Relaxed structures from a DFT study of interstitial B in SiC (P63mc)

They can include metastable forms and reference structures, such as a clean host or a free molecule. Learned potentials proposed many of the starting structures, and made any amorphous part.

A periodic cell (BC80Si80, charge -1), relaxed in HSE06:
161
Lattice="-6.1558 10.6622 0 7.6948 -2.6655 -10.0772 -12.3116 -5.3311 0" pbc="T T T"
Si 1.532 -2.657 -10.071
Si 3.072 -0.006 -10.071
Si -7.676 2.665 -10.074
Si 1.547 2.659 -10.071
Si 4.616 2.661 -10.075
Si 3.075 5.333 -10.076
Si -6.121 -5.287 -10.021
Si -10.721 2.676 -10.025
Si -3.098 5.284 -10.023
Si 0.015 5.291 -10.025
C 4.621 -2.668 -8.257
C -3.078 -5.331 -8.187
C -7.693 -2.665 -8.184
C -4.618 -2.669 -8.201
C -1.542 -2.672 -8.199
C 1.536 -2.667 -8.188
C -9.233 -0.001 -8.184
C -6.167 0.003 -8.203
C -3.078 0.003 -8.196
C 0.008 0.003 -8.201
C 3.082 0.001 -8.185
C -10.751 2.659 -8.151
C -7.69 2.664 -8.182
C -4.627 2.669 -8.201
C -1.529 2.671 -8.205
C 1.547 2.664 -8.181
C -6.161 5.33 -8.188
C -3.095 5.317 -8.152
C 0.017 5.319 -8.151
C -6.15 -5.307 -8.148
Si -3.08 -3.552 -7.562
Si 0.004 -3.554 -7.561
Si -7.7 -0.89 -7.559
Si -4.636 -0.895 -7.593
Si -1.522 -0.895 -7.585
Si 1.547 -0.892 -7.564
Si 4.622 -0.918 -7.585
Si -6.155 1.775 -7.557
Si -3.077 1.801 -7.594
Si 0.004 1.777 -7.563
Si 3.084 1.771 -7.552
Si -7.697 4.443 -7.555
Si -3.053 7.12 -7.585
Si -0.018 7.119 -7.579
Si -4.616 -6.218 -7.548
Si -6.155 -3.544 -7.537
Si -9.226 1.771 -7.539
Si -4.627 4.443 -7.545
Si -1.539 4.441 -7.548
Si 1.546 4.438 -7.539
C -7.687 -6.223 -5.673
C -9.229 -3.556 -5.657
C -3.079 -3.549 -5.665
C -10.773 -0.894 -5.65
C -7.709 -0.889 -5.667
C -4.657 -0.902 -5.724
C -1.513 -0.899 -5.704
C 1.549 -0.891 -5.67
C -12.313 1.776 -5.668
C -6.159 1.778 -5.66
C -3.081 1.82 -5.723
C 0.002 1.775 -5.666
C -10.768 4.445 -5.655
C -7.698 4.445 -5.659
C -4.628 4.447 -5.661
C -1.54 4.433 -5.653
C -6.153 7.109 -5.67
C -3.074 7.106 -5.67
C -6.15 -3.543 -5.644
C -9.231 1.774 -5.648
Si -3.089 0.009 -5.226
Si -9.22 -5.338 -5.047
Si -6.156 -5.329 -5.044
Si -10.77 -2.671 -5.034
Si -7.693 -2.661 -5.031
Si -1.535 -2.667 -5.048
Si -4.608 -2.649 -5.034
Si -9.243 -0.002 -5.031
Si -6.174 -0.001 -5.042
Si 0.014 -0.001 -5.047
Si -10.778 2.664 -5.042
Si -7.698 2.668 -5.03
Si -4.623 2.676 -5.04
Si -1.541 2.652 -5.037
Si -9.234 5.337 -5.034
Si -6.158 5.337 -5.038
Si -3.081 5.33 -5.042
Si -0.006 5.332 -5.043
Si -4.611 7.994 -5.043
Si -1.538 7.995 -5.048
B -3.407 0.18 -3.377
C -9.196 -5.336 -3.157
C -12.33 -0.002 -3.153
C -6.294 -0.001 -3.159
C 0.095 -0.007 -3.168
C -13.85 2.664 -3.153
C -10.783 2.667 -3.151
C -4.671 2.763 -3.157
C -12.303 5.336 -3.153
C -6.159 5.346 -3.154
C -7.651 7.943 -3.17
C -10.769 -2.669 -3.144
C -7.691 -2.662 -3.143
C -4.593 -2.632 -3.137
C -9.285 0.001 -3.146
C -1.543 2.63 -3.139
C -7.713 2.678 -3.143
C -9.235 5.339 -3.144
C -3.079 5.322 -3.149
C -4.61 7.994 -3.148
Si -10.714 -4.449 -2.52
Si -7.679 -4.44 -2.521
Si -12.315 -1.776 -2.517
Si -9.237 -1.773 -2.515
Si -6.158 -1.76 -2.502
Si -13.861 0.886 -2.523
Si -10.803 0.891 -2.52
Si -7.77 0.894 -2.513
Si -4.867 1.02 -2.52
Si -3.086 3.542 -2.504
Si -15.385 3.552 -2.523
Si -12.317 3.557 -2.523
Si -9.249 3.561 -2.52
Si -6.181 3.599 -2.514
Si -10.775 6.228 -2.515
Si -7.674 6.201 -2.52
Si -4.614 6.219 -2.519
Si -6.155 8.889 -2.507
Si -2.98 -1.96 -2.372
Si -1.31 0.902 -2.373
C -2.677 -0.215 -2.191
C -10.731 -4.444 -0.621
C -12.294 -1.75 -0.624
C -9.231 -1.775 -0.624
C -6.151 -1.779 -0.608
C -13.856 0.887 -0.627
C -10.779 0.898 -0.627
C -7.718 0.889 -0.622
C -4.688 0.924 -0.641
C -12.32 3.547 -0.629
C -3.071 3.548 -0.609
C -15.391 3.556 -0.628
C -9.237 3.557 -0.628
C -6.156 3.563 -0.622
C -13.841 6.221 -0.627
C -10.787 6.194 -0.623
C -7.673 6.199 -0.624
C -4.614 6.22 -0.621
C -6.162 8.891 -0.607
C -1.381 0.989 -0.493
C -9.243 8.709 -0.496
Si -3.032 -0.023 -0.306
Si -10.767 -2.665 -0.002
Si -7.692 -2.663 0
Si -12.309 0.01 -0.007
Si -9.244 0 -0.005
Si -13.86 2.663 -0.01
Si -10.774 2.67 -0.008
Si -7.694 2.669 -0.009
Si -12.318 5.32 -0.007
Si -9.226 5.334 -0.011

A periodic cell (BC80Si80, charge +1), relaxed in HSE06:
161
Lattice="-6.1558 10.6622 0 7.6948 -2.6655 -10.0772 -12.3116 -5.3311 0" pbc="T T T"
Si -3.078 -5.333 -10.073
Si 0 -5.334 -10.07
Si -4.62 -2.666 -10.069
Si -1.536 -2.664 -10.067
Si 1.545 -2.666 -10.069
Si -6.159 0.003 -10.073
Si -3.078 0.002 -10.068
Si 0.005 0.005 -10.067
Si 3.077 0 -10.074
Si -4.62 2.669 -10.07
Si -1.54 2.67 -10.075
C -6.159 -5.326 -8.189
C -3.076 -5.323 -8.186
C -7.693 -2.669 -8.188
C -4.616 -2.665 -8.184
C -1.535 -2.66 -8.183
C 1.545 -2.667 -8.182
C 4.636 -2.676 -8.19
C -9.197 -0.021 -8.233
C -6.15 -0.001 -8.185
C -3.077 -0.001 -8.185
C 0.005 0.008 -8.181
C 3.082 0.003 -8.184
C -10.773 2.71 -8.233
C -7.718 2.654 -8.19
C -4.626 2.663 -8.183
C -1.546 2.661 -8.186
C 1.539 2.69 -8.189
C -6.164 5.327 -8.183
C -3.089 5.33 -8.188
C -0.039 5.31 -8.232
Si -4.618 -6.207 -7.58
Si -6.158 -3.555 -7.562
Si 0.003 -3.556 -7.558
Si -3.073 -3.549 -7.558
Si -7.686 -0.894 -7.58
Si -4.614 -0.888 -7.558
Si -1.533 -0.882 -7.557
Si 1.543 -0.887 -7.56
Si 4.623 -0.9 -7.569
Si -9.304 1.738 -7.595
Si -6.176 1.778 -7.565
Si -3.085 1.775 -7.559
Si 0.008 1.794 -7.566
Si 3.07 1.789 -7.568
Si -7.706 4.427 -7.566
Si -4.625 4.442 -7.56
Si -1.552 4.438 -7.581
Si 1.538 4.522 -7.596
Si -3.061 7.108 -7.567
Si 0.066 7.071 -7.596
B -10.773 0.89 -6.085
C -7.68 -6.233 -5.665
C -6.154 -3.553 -5.664
C -9.239 -3.534 -5.665
C -3.072 -3.546 -5.663
C -7.674 -0.901 -5.669
C -4.613 -0.889 -5.663
C -1.531 -0.878 -5.663
C 1.544 -0.887 -5.665
C -10.773 -0.795 -5.671
C -12.232 1.732 -5.671
C -9.316 1.731 -5.67
C -6.187 1.771 -5.662
C -3.092 1.774 -5.664
C 0.007 1.806 -5.664
C -7.717 4.422 -5.664
C -4.628 4.439 -5.664
C -1.565 4.43 -5.672
C -10.773 4.47 -5.67
C -6.151 7.102 -5.664
C -3.051 7.102 -5.665
Si -6.162 -5.317 -5.034
Si -10.773 -2.659 -5.021
Si -7.687 -2.677 -5.034
Si -4.614 -2.664 -5.037
Si -1.53 -2.658 -5.04
Si -6.14 -0.002 -5.033
Si -3.076 -0.001 -5.04
Si 0.008 0.009 -5.041
Si 3.077 0 -5.042
Si -13.846 2.664 -5.022
Si -7.703 2.662 -5.017
Si -4.631 2.665 -5.038
Si -1.555 2.653 -5.037
Si -10.773 2.78 -4.951
Si -9.228 5.349 -5.035
Si -6.164 5.323 -5.041
Si -3.099 5.328 -5.037
Si -0.101 5.275 -4.953
Si -4.609 7.996 -5.042
Si -9.137 -0.055 -4.95
C -9.23 -5.328 -3.158
C -4.619 -2.665 -3.151
C -3.08 0.001 -3.155
C 0.002 0.006 -3.156
C -4.622 2.664 -3.151
C -1.543 2.667 -3.152
C -6.161 5.328 -3.157
C -3.081 5.329 -3.152
C -7.694 7.999 -3.154
C -4.614 7.996 -3.156
C -10.772 -2.654 -3.145
C -7.694 -2.665 -3.147
C -12.319 -0.003 -3.117
C -9.227 -0.002 -3.114
C -6.156 0 -3.146
C -13.842 2.662 -3.146
C -10.773 2.674 -3.115
C -7.704 2.661 -3.141
C -12.312 5.333 -3.147
C -9.236 5.333 -3.149
Si -10.77 -4.444 -2.523
Si -7.696 -4.442 -2.513
Si -12.32 -1.793 -2.498
Si -9.228 -1.791 -2.494
Si -6.153 -1.778 -2.512
Si -3.079 -1.774 -2.524
Si -13.87 0.891 -2.497
Si -10.774 0.889 -2.499
Si -7.678 0.892 -2.492
Si -4.614 0.888 -2.514
Si -1.543 0.887 -2.523
Si -15.391 3.558 -2.524
Si -12.322 3.568 -2.494
Si -9.224 3.568 -2.494
Si -6.154 3.557 -2.514
Si -3.084 3.552 -2.516
Si -10.773 6.224 -2.513
Si -7.694 6.222 -2.522
Si -4.623 6.217 -2.524
Si -6.155 8.887 -2.526
C -10.768 -4.437 -0.637
C -12.313 -1.778 -0.616
C -9.234 -1.776 -0.613
C -6.159 -1.777 -0.62
C -13.854 0.889 -0.615
C -10.773 0.889 -0.617
C -7.692 0.891 -0.61
C -4.616 0.889 -0.622
C -1.544 0.892 -0.637
C -15.384 3.557 -0.637
C -12.313 3.556 -0.613
C -9.233 3.555 -0.613
C -6.156 3.556 -0.623
C -3.08 3.554 -0.624
C -13.853 6.22 -0.622
C -10.775 6.219 -0.621
C -7.697 6.215 -0.635
C -4.618 6.215 -0.637
C -9.241 8.888 -0.636
C -6.156 8.887 -0.633
Si -3.075 -0.002 0
Si -0.001 0.013 -0.027
Si -1.544 2.663 0
Si -15.393 5.33 0.001
Si -6.157 5.336 0
Si -3.084 5.329 0
Si -10.774 7.998 -0.001
Si -7.706 7.992 -0.027
Si -4.608 7.991 -0.027

A periodic cell (BC80Si80, charge +2, net moment 1 μB), relaxed in HSE06:
161
Lattice="-6.1558 10.6622 0 7.6948 -2.6655 -10.0772 -12.3116 -5.3311 0" pbc="T T T"
Si -3.078 -5.33 -10.074
Si 0.002 -5.332 -10.071
Si -4.619 -2.666 -10.071
Si -1.537 -2.664 -10.068
Si 1.543 -2.667 -10.07
Si -6.157 0.002 -10.074
Si -3.078 0.002 -10.069
Si 0.002 0.003 -10.067
Si -4.618 2.669 -10.071
Si -1.541 2.669 -10.076
C -6.158 -5.329 -8.189
C -3.078 -5.327 -8.186
C -7.695 -2.667 -8.189
C -4.616 -2.665 -8.186
C -1.537 -2.662 -8.184
C 1.542 -2.666 -8.182
C 4.618 -2.666 -8.193
C -9.219 -0.008 -8.215
C -6.154 0 -8.186
C -3.077 -0.001 -8.186
C 0.003 0.005 -8.182
C 3.079 0.002 -8.185
C -10.773 2.685 -8.214
C -7.699 2.664 -8.194
C -4.623 2.665 -8.183
C -1.543 2.664 -8.186
C 1.539 2.669 -8.193
C -6.161 5.329 -8.184
C -3.084 5.33 -8.188
C -0.017 5.323 -8.213
Si -4.618 -6.207 -7.577
Si -6.155 -3.553 -7.562
Si 0.001 -3.555 -7.557
Si -3.075 -3.548 -7.558
Si -7.686 -0.894 -7.576
Si -4.613 -0.889 -7.558
Si -1.536 -0.885 -7.556
Si 1.54 -0.888 -7.558
Si 4.619 -0.889 -7.567
Si -9.248 1.77 -7.627
Si -6.162 1.775 -7.564
Si -3.084 1.774 -7.559
Si -0.001 1.783 -7.565
Si 3.078 1.781 -7.567
Si -7.7 4.44 -7.565
Si -4.623 4.441 -7.559
Si -1.551 4.438 -7.577
Si 1.538 4.459 -7.627
Si -3.075 7.106 -7.565
Si 0.012 7.102 -7.627
B -10.773 0.89 -5.913
C -7.678 -6.233 -5.665
C -6.153 -3.552 -5.665
C -9.238 -3.532 -5.665
C -3.07 -3.544 -5.663
C -7.666 -0.905 -5.671
C -4.612 -0.89 -5.663
C -1.531 -0.877 -5.663
C 1.544 -0.887 -5.664
C -10.774 -0.762 -5.686
C -12.204 1.716 -5.686
C -9.345 1.714 -5.686
C -6.189 1.769 -5.664
C -3.094 1.772 -5.664
C 0.006 1.808 -5.665
C -7.719 4.421 -5.664
C -4.63 4.438 -5.664
C -1.573 4.425 -5.672
C -10.773 4.478 -5.671
C -6.151 7.102 -5.663
C -3.05 7.101 -5.665
Si -6.163 -5.312 -5.031
Si -10.773 -2.668 -5.019
Si -7.683 -2.681 -5.031
Si -4.612 -2.663 -5.036
Si -1.529 -2.656 -5.039
Si -6.133 -0.003 -5.031
Si -3.075 -0.003 -5.038
Si 0.008 0.007 -5.039
Si 3.075 -0.002 -5.039
Si -1.559 2.647 -5.034
Si -13.854 2.669 -5.02
Si -7.696 2.667 -5.016
Si -4.63 2.665 -5.036
Si -6.164 5.324 -5.038
Si -3.105 5.327 -5.034
Si -9.225 5.356 -5.032
Si -4.611 7.997 -5.04
Si -9.113 -0.068 -4.942
Si -10.773 2.807 -4.943
Si -0.124 5.261 -4.945
C -9.229 -5.328 -3.155
C -3.079 0 -3.152
C 0.002 0.006 -3.154
C -4.624 2.663 -3.151
C -6.162 5.328 -3.154
C -7.693 8 -3.152
C -4.613 7.995 -3.155
C -7.693 -2.665 -3.147
C -4.617 -2.665 -3.15
C -10.772 -2.648 -3.149
C -12.322 -0.005 -3.117
C -9.225 -0.004 -3.115
C -6.155 -0.001 -3.146
C -13.837 2.659 -3.149
C -10.773 2.677 -3.116
C -7.71 2.658 -3.146
C -1.544 2.666 -3.15
C -12.311 5.333 -3.147
C -9.236 5.334 -3.148
C -3.082 5.329 -3.15
Si -10.771 -4.444 -2.524
Si -7.694 -4.441 -2.513
Si -12.323 -1.794 -2.495
Si -9.225 -1.792 -2.492
Si -6.151 -1.778 -2.511
Si -3.078 -1.775 -2.523
Si -13.872 0.889 -2.495
Si -10.774 0.889 -2.501
Si -7.676 0.89 -2.49
Si -4.614 0.888 -2.515
Si -1.543 0.886 -2.522
Si -15.392 3.557 -2.525
Si -12.322 3.57 -2.492
Si -9.224 3.571 -2.492
Si -6.155 3.556 -2.517
Si -3.086 3.551 -2.516
Si -10.773 6.226 -2.512
Si -7.694 6.224 -2.521
Si -4.624 6.218 -2.523
Si -6.155 8.888 -2.527
C -10.769 -4.436 -0.634
C -12.313 -1.778 -0.615
C -9.234 -1.777 -0.613
C -6.158 -1.776 -0.62
C -13.854 0.889 -0.615
C -10.773 0.889 -0.621
C -7.692 0.891 -0.61
C -4.618 0.889 -0.622
C -1.542 0.891 -0.631
C -15.384 3.555 -0.635
C -12.313 3.556 -0.613
C -9.233 3.555 -0.613
C -6.158 3.552 -0.625
C -3.08 3.554 -0.624
C -13.85 6.221 -0.623
C -10.775 6.22 -0.621
C -7.697 6.217 -0.63
C -4.618 6.216 -0.632
C -9.238 8.887 -0.631
C -6.155 8.887 -0.632
Si -3.08 0 -0.011
Si -0.001 0.009 -0.028
Si -4.618 2.665 0
Si -1.544 2.665 -0.002
Si -15.388 5.333 -0.012
Si -6.158 5.331 -0.012
Si -3.083 5.328 -0.002
Si -10.775 7.997 -0.003
Si -7.702 7.995 -0.028
Si -4.612 7.993 -0.029

A periodic cell (BC80Si80, charge +3), relaxed in HSE06:
161
Lattice="-6.1558 10.6622 0 7.6948 -2.6655 -10.0772 -12.3116 -5.3311 0" pbc="T T T"
Si 1.544 -2.662 -10.074
Si -6.175 -0.011 -10.06
Si -3.078 -0.003 -10.058
Si 0.018 -0.009 -10.058
Si -4.62 2.668 -10.058
Si -1.535 2.668 -10.057
Si -3.078 5.352 -10.058
C -6.152 -5.331 -8.161
C -3.081 -5.332 -8.163
C -7.699 -2.664 -8.191
C -4.615 -2.658 -8.195
C -1.54 -2.661 -8.196
C 1.538 -2.665 -8.188
C 4.613 -2.667 -8.19
C -9.235 -0.003 -8.191
C -6.158 0 -8.182
C -3.077 0.002 -8.184
C 0.001 0 -8.182
C 3.075 0.001 -8.189
C -10.772 2.668 -8.162
C -7.688 2.664 -8.195
C -4.616 2.666 -8.185
C -1.539 2.665 -8.184
C 1.534 2.666 -8.193
C -6.154 5.329 -8.196
C -3.078 5.333 -8.182
C -0.003 5.325 -8.194
Si -4.617 -6.22 -7.586
Si 0.001 -3.553 -7.566
Si -6.159 -3.536 -7.576
Si -3.077 -3.537 -7.576
Si -7.698 -0.889 -7.56
Si -4.617 -0.883 -7.556
Si -1.536 -0.886 -7.555
Si 1.538 -0.89 -7.556
Si 4.601 -0.894 -7.574
Si -9.22 1.767 -7.576
Si -6.152 1.775 -7.556
Si -3.076 1.778 -7.551
Si 0.001 1.777 -7.553
Si 3.073 1.778 -7.563
Si -7.68 4.436 -7.576
Si -4.615 4.444 -7.556
Si -1.541 4.442 -7.555
Si 1.537 4.439 -7.563
Si -3.084 7.109 -7.556
Si -0.015 7.097 -7.576
C -7.715 -6.229 -5.672
C -9.235 -3.553 -5.665
C -6.157 -3.531 -5.674
C -3.077 -3.531 -5.675
C -10.774 -0.889 -5.665
C -7.693 -0.886 -5.664
C -4.615 -0.885 -5.662
C -1.539 -0.884 -5.662
C 1.534 -0.89 -5.662
C -12.331 1.764 -5.674
C -9.215 1.765 -5.674
C -6.153 1.777 -5.662
C -3.077 1.778 -5.661
C -0.001 1.778 -5.661
C -7.676 4.432 -5.676
C -4.615 4.441 -5.664
C -1.543 4.44 -5.662
C -6.159 7.107 -5.668
C -3.082 7.107 -5.661
C -10.773 4.443 -5.52
Si -6.245 -5.28 -5.125
Si -10.774 2.563 -5.126
Si -9.145 5.383 -5.126
Si -7.709 -2.653 -5.048
Si -4.616 -2.648 -5.044
Si -1.526 -2.65 -5.047
Si -9.231 -0.018 -5.048
Si -6.153 0.002 -5.04
Si -3.074 0.006 -5.037
Si -0.001 0.003 -5.039
Si 3.057 0.004 -5.047
Si -7.68 2.658 -5.044
Si -4.611 2.666 -5.038
Si -1.539 2.664 -5.037
Si 1.534 2.664 -5.042
Si -6.138 5.335 -5.048
Si -3.08 5.328 -5.039
Si -0.007 5.311 -5.046
Si -4.621 7.997 -5.041
Si -1.555 7.988 -5.045
B -10.772 4.444 -3.781
C -9.214 -5.339 -3.156
C -10.77 -2.665 -3.15
C -7.68 -2.673 -3.156
C -4.616 -2.644 -3.154
C -12.31 0.023 -3.155
C -9.234 0.016 -3.156
C -6.152 0.002 -3.152
C -13.871 2.655 -3.154
C -7.678 2.655 -3.154
C -10.774 2.801 -3.202
C -12.195 5.264 -3.202
C -9.354 5.262 -3.203
C -6.181 5.322 -3.158
C -7.714 7.982 -3.156
C -4.628 7.992 -3.151
C -3.071 0.007 -3.149
C 0.003 -0.005 -3.148
C -4.612 2.665 -3.149
C -1.533 2.674 -3.147
C -3.09 5.327 -3.149
Si -10.772 -4.441 -2.515
Si -7.712 -4.433 -2.517
Si -12.307 -1.776 -2.515
Si -9.241 -1.782 -2.513
Si -6.158 -1.759 -2.512
Si -3.072 -1.756 -2.512
Si -13.87 0.875 -2.513
Si -10.774 0.87 -2.516
Si -7.681 0.878 -2.511
Si -4.611 0.892 -2.515
Si -1.531 0.896 -2.514
Si -15.412 3.547 -2.513
Si -6.137 3.548 -2.512
Si -3.075 3.551 -2.513
Si -7.68 6.229 -2.516
Si -4.626 6.219 -2.516
Si -6.159 8.883 -2.514
Si -12.403 3.502 -2.445
Si -9.145 3.503 -2.444
Si -10.773 6.323 -2.444
C -10.769 -4.443 -0.619
C -12.308 -1.773 -0.619
C -9.234 -1.777 -0.62
C -6.154 -1.774 -0.624
C -13.857 0.889 -0.624
C -10.772 0.906 -0.642
C -7.692 0.889 -0.624
C -4.616 0.889 -0.624
C -1.535 0.891 -0.617
C -15.394 3.55 -0.625
C -12.317 3.552 -0.603
C -9.23 3.552 -0.603
C -6.155 3.551 -0.624
C -3.075 3.552 -0.616
C -13.836 6.212 -0.642
C -10.773 6.225 -0.603
C -7.711 6.211 -0.641
C -4.625 6.217 -0.627
C -9.236 8.888 -0.624
C -6.161 8.885 -0.618
Si -13.847 -2.665 0
Si -10.775 -2.667 0
Si -7.689 -2.661 -0.004
Si -12.318 0.005 -0.007
Si -9.227 0.003 -0.004
Si -3.079 0.005 -0.003
Si -0.001 0.003 -0.001
Si -4.614 2.663 0
Si -15.39 5.324 -0.007
Si -6.157 5.325 -0.001
Si -3.086 5.329 -0.001
Si -7.701 7.999 -0.003
Si -4.624 7.991 -0.001

A periodic cell (BC80Si80, charge +3), relaxed in HSE06:
161
Lattice="-6.1558 10.6622 0 7.6948 -2.6655 -10.0772 -12.3116 -5.3311 0" pbc="T T T"
Si -3.077 -5.328 -10.075
Si 0.003 -5.331 -10.072
Si -4.618 -2.666 -10.073
Si -1.535 -2.664 -10.069
Si 1.543 -2.668 -10.071
Si -6.154 0.001 -10.075
Si -3.077 0.002 -10.071
Si 0.001 0.002 -10.067
Si -4.617 2.669 -10.072
C -6.157 -5.33 -8.191
C -3.078 -5.329 -8.188
C -7.695 -2.666 -8.191
C -4.616 -2.665 -8.188
C -1.536 -2.662 -8.186
C 1.542 -2.666 -8.183
C 4.616 -2.664 -8.184
C -9.224 -0.005 -8.217
C -6.155 0 -8.188
C -3.077 0 -8.188
C 0.003 0.004 -8.183
C 3.079 0.002 -8.187
C -10.772 2.677 -8.217
C -7.696 2.666 -8.188
C -4.622 2.665 -8.184
C -1.542 2.665 -8.188
C 1.539 2.664 -8.186
C -6.159 5.33 -8.185
C -3.082 5.33 -8.19
C -0.01 5.327 -8.215
Si -9.237 1.776 -7.665
Si 1.539 4.446 -7.666
Si 0.003 7.108 -7.665
Si -4.617 -6.203 -7.579
Si -6.152 -3.551 -7.564
Si 0 -3.554 -7.559
Si -3.074 -3.547 -7.559
Si -7.682 -0.896 -7.578
Si -4.611 -0.89 -7.559
Si -1.537 -0.886 -7.557
Si 1.54 -0.889 -7.559
Si 4.619 -0.881 -7.568
Si -6.154 1.772 -7.565
Si -3.084 1.773 -7.56
Si -0.008 1.777 -7.565
Si 3.084 1.776 -7.567
Si -7.698 4.449 -7.565
Si -4.624 4.44 -7.56
Si -1.555 4.435 -7.579
Si -3.082 7.102 -7.566
B -10.773 0.889 -5.785
C -7.675 -6.231 -5.668
C -6.152 -3.552 -5.667
C -9.235 -3.531 -5.668
C -3.069 -3.542 -5.665
C -7.655 -0.911 -5.674
C -4.609 -0.891 -5.665
C -1.53 -0.876 -5.664
C 1.544 -0.887 -5.665
C -10.773 -0.709 -5.676
C -12.157 1.689 -5.676
C -9.39 1.688 -5.676
C -6.188 1.766 -5.666
C -3.095 1.77 -5.665
C 0.004 1.809 -5.667
C -7.721 4.422 -5.667
C -4.632 4.437 -5.665
C -1.583 4.419 -5.676
C -10.772 4.49 -5.675
C -6.151 7.101 -5.665
C -3.05 7.098 -5.667
Si -6.164 -5.305 -5.029
Si -7.677 -2.685 -5.028
Si -4.609 -2.662 -5.036
Si -1.528 -2.655 -5.04
Si -6.124 -0.005 -5.028
Si -3.074 -0.005 -5.038
Si 0.007 0.003 -5.04
Si 3.073 -0.003 -5.038
Si -1.565 2.641 -5.032
Si 1.539 2.638 -5.022
Si -7.673 2.68 -5.018
Si -4.627 2.665 -5.035
Si -6.162 5.327 -5.038
Si -3.113 5.325 -5.032
Si -9.222 5.364 -5.031
Si -4.615 7.997 -5.04
Si -1.564 8.012 -5.022
Si -9.083 -0.085 -4.93
Si -10.772 2.84 -4.931
Si -0.153 5.244 -4.933
C -9.228 -5.328 -3.157
C -4.616 -2.665 -3.151
C -10.771 -2.64 -3.158
C -3.078 0 -3.153
C 0.003 0.008 -3.156
C -13.829 2.655 -3.158
C -7.716 2.654 -3.154
C -4.625 2.662 -3.151
C -1.545 2.665 -3.15
C -6.163 5.327 -3.155
C -3.083 5.328 -3.15
C -7.692 8 -3.153
C -4.612 7.994 -3.156
C -7.692 -2.665 -3.147
C -12.326 -0.007 -3.114
C -9.22 -0.006 -3.112
C -6.153 -0.002 -3.146
C -10.773 2.682 -3.112
C -12.311 5.334 -3.147
C -9.235 5.335 -3.149
Si -10.77 -4.444 -2.53
Si -7.692 -4.441 -2.512
Si -12.325 -1.795 -2.494
Si -9.221 -1.793 -2.49
Si -6.149 -1.779 -2.511
Si -3.078 -1.775 -2.525
Si -13.874 0.887 -2.493
Si -10.773 0.889 -2.499
Si -7.672 0.888 -2.488
Si -4.612 0.887 -2.515
Si -1.544 0.885 -2.524
Si -3.087 3.55 -2.516
Si -15.392 3.557 -2.53
Si -12.321 3.574 -2.49
Si -9.224 3.575 -2.49
Si -6.155 3.556 -2.52
Si -10.772 6.228 -2.512
Si -7.694 6.225 -2.523
Si -4.624 6.216 -2.525
Si -6.154 8.888 -2.532
C -10.768 -4.434 -0.638
C -12.313 -1.779 -0.616
C -9.233 -1.777 -0.613
C -6.158 -1.776 -0.62
C -13.854 0.89 -0.616
C -10.773 0.889 -0.622
C -7.691 0.891 -0.611
C -4.617 0.889 -0.62
C -1.542 0.891 -0.632
C -15.382 3.554 -0.638
C -12.313 3.556 -0.614
C -9.231 3.556 -0.613
C -6.16 3.552 -0.625
C -3.08 3.554 -0.625
C -13.85 6.221 -0.621
C -10.774 6.22 -0.621
C -7.697 6.217 -0.631
C -4.618 6.215 -0.633
C -9.238 8.887 -0.631
C -6.154 8.887 -0.635
Si -3.079 -0.001 -0.018
Si 0 0.01 -0.041
Si -4.617 2.665 -0.002
Si -1.544 2.666 -0.004
Si -15.387 5.333 -0.02
Si -9.237 5.334 -0.001
Si -6.159 5.33 -0.019
Si -3.081 5.327 -0.004
Si -10.776 7.997 -0.005
Si -7.702 7.995 -0.04
Si -4.61 7.992 -0.042
